Relaxed crystal structures

In2Ru2O7 (Fd-3m), relaxed in r2SCAN+rVV10:
{"group": "Fd-3m", "origin": 2, "cell": {"a": 9.963}, "sites": [["In", "16c", 0, 0, 0], ["Ru", "16d", 0.5, 0.5, 0.5], ["O", "8a", 0.125, 0.125, 0.125], ["O", "48f", 0.4116, 0.125, 0.125]]}

Tl2Si2O7 (C2/m), relaxed in r2SCAN+rVV10:
{"group": "C2/m", "cell": {"a": 6.889, "b": 8.793, "c": 4.724, "beta": 102.65}, "sites": [["Tl", "4g", 0, 0.3031, 0], ["Si", "4i", 0.2153, 0, 0.4151], ["O", "2c", 0, 0, 0.5], ["O", "4i", 0.3838, 0, 0.7149], ["O", "8j", 0.2348, 0.1532, 0.2277]]}

Li2Cr2O7 (C2/m), relaxed in r2SCAN+rVV10:
{"group": "C2/m", "cell": {"a": 7.929, "b": 5.984, "c": 6.473, "beta": 90.4}, "sites": [["Li", "4i", 0.4328, 0, 0.2028], ["Cr", "4i", 0.1525, 0, 0.8089], ["O", "2a", 0, 0, 0], ["O", "4i", 0.3397, 0, 0.916], ["O", "8j", 0.1279, 0.2195, 0.6713]]}

Li2Cr2O7 (P-1), relaxed in r2SCAN+rVV10:
{"group": "P-1", "cell": {"a": 4.874, "b": 5.244, "c": 5.713, "alpha": 97.23, "beta": 102.72, "gamma": 104.38}, "sites": [["Li", "2i", 0.4635, 0.3716, 0.7238], ["Cr", "2i", 0.091, 0.7897, 0.7899], ["O", "1a", 0, 0, 0], ["O", "2i", 0.2121, 0.4045, 0.3938], ["O", "2i", 0.2804, 0.973, 0.6461], ["O", "2i", 0.2828, 0.613, 0.9261]]}

Li2Cr2O7 (C2/c), relaxed in r2SCAN+rVV10:
{"group": "C2/c", "cell": {"a": 7.358, "b": 8.156, "c": 9.945, "beta": 111.93}, "sites": [["Li", "8f", 0.3234, 0.0754, 0.5207], ["Cr", "8f", 0.2364, 0.7687, 0.2911], ["O", "4e", 0, 0.1532, 0.75], ["O", "8f", 0.2377, 0.8976, 0.6189], ["O", "8f", 0.3898, 0.9041, 0.3871], ["O", "8f", 0.2306, 0.7644, 0.8587]]}

Li2Mn2O7 (C2/c), relaxed in r2SCAN+rVV10:
{"group": "C2/c", "cell": {"a": 7.233, "b": 8.244, "c": 9.968, "beta": 113.2}, "sites": [["Li", "8f", 0.3179, 0.0723, 0.5153], ["Mn", "8f", 0.2329, 0.7707, 0.2889], ["O", "4e", 0, 0.1405, 0.75], ["O", "8f", 0.2456, 0.8915, 0.6201], ["O", "8f", 0.3896, 0.906, 0.3884], ["O", "8f", 0.2415, 0.7536, 0.8636]]}

Be2V2O7 (P-1), relaxed in r2SCAN+rVV10:
{"group": "P-1", "cell": {"a": 4.861, "b": 4.657, "c": 5.201, "alpha": 75.72, "beta": 93.13, "gamma": 76.01}, "sites": [["Be", "2i", 0.461, 0.3797, 0.218], ["V", "2i", 0.1365, 0.2216, 0.733], ["O", "1a", 0, 0, 0], ["O", "2i", 0.3715, 0.35, 0.9108], ["O", "2i", 0.7965, 0.5165, 0.6204], ["O", "2i", 0.2983, 0.9216, 0.6231]]}

Be2V2O7 (C2/c), relaxed in r2SCAN+rVV10:
{"group": "C2/c", "cell": {"a": 13.656, "b": 4.804, "c": 10.096, "beta": 135.31}, "sites": [["Be", "8f", 0.7756, 0.1248, 0.1231], ["V", "8f", 0.9151, 0.8477, 0.0217], ["O", "4e", 0, 0.7361, 0.25], ["O", "8f", 0.7879, 0.0558, 0.9722], ["O", "8f", 0.0859, 0.0577, 0.1599], ["O", "8f", 0.8471, 0.5368, 0.9211]]}

Li2Mo2O7 (P-1), relaxed in r2SCAN+rVV10:
{"group": "P-1", "cell": {"a": 5.25, "b": 5.256, "c": 5.411, "alpha": 78.07, "beta": 99.32, "gamma": 76.97}, "sites": [["Li", "2i", 0.5152, 0.3707, 0.2833], ["Mo", "2i", 0.1046, 0.2294, 0.7479], ["O", "1a", 0, 0, 0], ["O", "2i", 0.3193, 0.3578, 0.9382], ["O", "2i", 0.7885, 0.4638, 0.5698], ["O", "2i", 0.2694, 1.006, 0.5964]]}

Be2V2O7 (P-1), relaxed in r2SCAN+rVV10:
{"group": "P-1", "cell": {"a": 4.707, "b": 6.275, "c": 7.746, "alpha": 71.29, "beta": 75.77, "gamma": 82.2}, "sites": [["Be", "2i", 0.1501, 0.5388, 0.2212], ["Be", "2i", 0.3287, 0.2359, 0.9244], ["V", "2i", 0.1949, 0.9372, 0.3343], ["V", "2i", 0.3018, 0.7396, 0.8071], ["O", "2i", 0.0928, 0.1209, 0.1116], ["O", "2i", 0.0888, 0.6885, 0.361], ["O", "2i", 0.1635, 0.4845, 0.825], ["O", "2i", 0.1956, 0.9114, 0.5784], ["O", "2i", 0.3685, 0.6905, 0.0354], ["O", "2i", 0.3393, 0.3007, 0.2963], ["O", "2i", 0.4397, 0.0822, 0.7786]]}

Be2V2O7 (P-1), relaxed in r2SCAN+rVV10:
{"group": "P-1", "cell": {"a": 4.706, "b": 10.036, "c": 5.941, "alpha": 132.25, "beta": 96.14, "gamma": 78.23}, "sites": [["Be", "2i", 0.2881, 0.2598, 0.6207], ["Be", "2i", 0.7226, 0.3952, 0.6049], ["V", "2i", 0.1492, 0.6576, -0.0549], ["V", "2i", 0.5711, 0.8818, 0.0617], ["O", "2i", 0.9497, 0.3115, 0.7236], ["O", "2i", 0.3904, 0.4463, 0.7382], ["O", "2i", 0.8393, 0.5896, 0.7596], ["O", "2i", 0.2904, 0.7218, 0.7571], ["O", "2i", 0.6343, 0.8968, 0.7466], ["O", "2i", 0.0998, 0.0841, 0.811], ["O", "2i", 0.5231, 0.1944, 0.7685]]}

Li2Cr2O7 (P21/c), relaxed in r2SCAN+rVV10:
{"group": "P2_1/c", "cell": {"a": 6.547, "b": 8.216, "c": 9.315, "beta": 100.24}, "sites": [["Li", "4e", 0.1447, 0.1215, 0.4681], ["Li", "4e", 0.3053, 0.1155, 0.1906], ["Cr", "4e", 0.1859, 0.0164, 0.8159], ["Cr", "4e", 0.3526, 0.7468, 0.0309], ["O", "4e", 0.0218, 0.084, 0.2481], ["O", "4e", 0.1525, 0.1246, 0.9533], ["O", "4e", 0.1544, 0.6285, 0.986], ["O", "4e", 0.255, 0.1291, 0.6914], ["O", "4e", 0.3107, 0.6318, 0.6556], ["O", "4e", 0.3869, 0.6255, 0.3817], ["O", "4e", 0.4414, 0.1413, 0.411]]}

Li2Cr2O7 (Fdd2), relaxed in r2SCAN+rVV10:
{"group": "Fdd2", "cell": {"a": 19.129, "b": 8.736, "c": 6.452}, "sites": [["Li", "16b", 0.1546, 0.3955, 0.75], ["Cr", "16b", 0.1979, 0.3951, 0.2399], ["O", "16b", 0.2478, 0.5357, 0.2926], ["O", "16b", 0.1407, 0.4443, 0.0682], ["O", "16b", 0.1595, 0.3327, 0.4485], ["O", "8a", 0.25, 0.25, 0.136]]}

Li2Cr2O7 (P-1), relaxed in r2SCAN+rVV10:
{"group": "P-1", "cell": {"a": 6.513, "b": 5.818, "c": 9.323, "alpha": 50.96, "beta": 100.71, "gamma": 78.82}, "sites": [["Li", "2i", 0.0816, 0.2522, 0.3663], ["Li", "2i", 0.2368, 0.2048, 0.0943], ["Cr", "2i", 0.1859, 0.0114, 0.8157], ["Cr", "2i", 0.5023, 0.5152, 0.7424], ["O", "2i", 0.9524, 0.2129, 0.153], ["O", "2i", 0.0816, 0.2424, 0.8486], ["O", "2i", 0.7645, 0.2566, 0.4059], ["O", "2i", 0.1973, 0.2186, 0.6015], ["O", "2i", 0.6102, 0.2837, 0.7139], ["O", "2i", 0.5287, 0.2545, -0.0022], ["O", "2i", 0.3512, 0.2759, 0.2827]]}
